Relaxed crystal structures

Sr10Bi4O3 (I4/mmm), relaxed in r2SCAN+rVV10:
{"group": "I4/mmm", "cell": {"a": 5.062, "c": 38.423}, "sites": [["Sr", "4c", 0, 0.5, 0], ["Sr", "4e", 0, 0, 0.068], ["Sr", "4e", 0, 0, 0.2138], ["Sr", "8g", 0, 0.5, 0.1363], ["Bi", "4e", 0, 0, 0.3017], ["Bi", "4e", 0, 0, 0.4325], ["O", "2a", 0, 0, 0], ["O", "4e", 0, 0, 0.1329]]}

Ca10Sb4O3 (I4/mmm), relaxed in r2SCAN+rVV10:
{"group": "I4/mmm", "cell": {"a": 4.714, "c": 35.542}, "sites": [["Ca", "4c", 0, 0.5, 0], ["Ca", "4e", 0, 0, 0.0679], ["Ca", "4e", 0, 0, 0.2127], ["Ca", "8g", 0, 0.5, 0.1362], ["Sb", "4e", 0, 0, 0.3016], ["Sb", "4e", 0, 0, 0.4327], ["O", "2a", 0, 0, 0], ["O", "4e", 0, 0, 0.1334]]}

Sr10Sb4O3 (I4/mmm), relaxed in r2SCAN+rVV10:
{"group": "I4/mmm", "cell": {"a": 5.021, "c": 37.669}, "sites": [["Sr", "4c", 0, 0.5, 0], ["Sr", "4e", 0, 0, 0.0682], ["Sr", "4e", 0, 0, 0.2137], ["Sr", "8g", 0, 0.5, 0.1368], ["Sb", "4e", 0, 0, 0.3019], ["Sb", "4e", 0, 0, 0.4324], ["O", "2a", 0, 0, 0], ["O", "4e", 0, 0, 0.1347]]}

Ca10Bi4O3 (I4/mmm), relaxed in r2SCAN+rVV10:
{"group": "I4/mmm", "cell": {"a": 4.751, "c": 36.299}, "sites": [["Ca", "4c", 0, 0.5, 0], ["Ca", "4e", 0, 0, 0.0677], ["Ca", "4e", 0, 0, 0.2127], ["Ca", "8g", 0, 0.5, 0.1357], ["Bi", "4e", 0, 0, 0.3012], ["Bi", "4e", 0, 0, 0.4329], ["O", "2a", 0, 0, 0], ["O", "4e", 0, 0, 0.1318]]}

Ca10As4O3 (I4/mmm), relaxed in r2SCAN+rVV10:
{"group": "I4/mmm", "cell": {"a": 4.611, "c": 33.646}, "sites": [["Ca", "4c", 0, 0.5, 0], ["Ca", "4e", 0, 0, 0.0693], ["Ca", "4e", 0, 0, 0.2154], ["Ca", "8g", 0, 0.5, 0.1389], ["As", "4e", 0, 0, 0.3022], ["As", "4e", 0, 0, 0.4319], ["O", "2a", 0, 0, 0], ["O", "4e", 0, 0, 0.1381]]}
